Relaxed crystal structures

LaSb3Se6 (P21/m), relaxed in r2SCAN+rVV10:
{"group": "P2_1/m", "cell": {"a": 12.134, "b": 4.048, "c": 12.12, "beta": 104.7}, "sites": [["La", "2e", 0.1874, 0.25, 0.0328], ["Sb", "2e", 0.3384, 0.25, 0.4347], ["Sb", "2e", 0.5984, 0.25, 0.1517], ["Sb", "2e", 0.9625, 0.25, 0.6946], ["Se", "2e", 0.1252, 0.25, 0.4639], ["Se", "2e", 0.2521, 0.25, 0.7936], ["Se", "2e", 0.5982, 0.25, 0.4157], ["Se", "2e", 0.6133, 0.25, 0.9392], ["Se", "2e", 0.776, 0.25, 0.7639], ["Se", "2e", 0.9669, 0.25, 0.1176]]}

La2SnSe5 (Pbam), relaxed in r2SCAN+rVV10:
{"group": "Pbam", "cell": {"a": 8.239, "b": 11.799, "c": 4.2}, "sites": [["La", "4g", 0.0766, 0.3302, 0], ["Sn", "2b", 0, 0, 0.5], ["Se", "2d", 0, 0.5, 0.5], ["Se", "4g", 0.1931, 0.0683, 0], ["Se", "4h", 0.1443, 0.7945, 0.5]]}
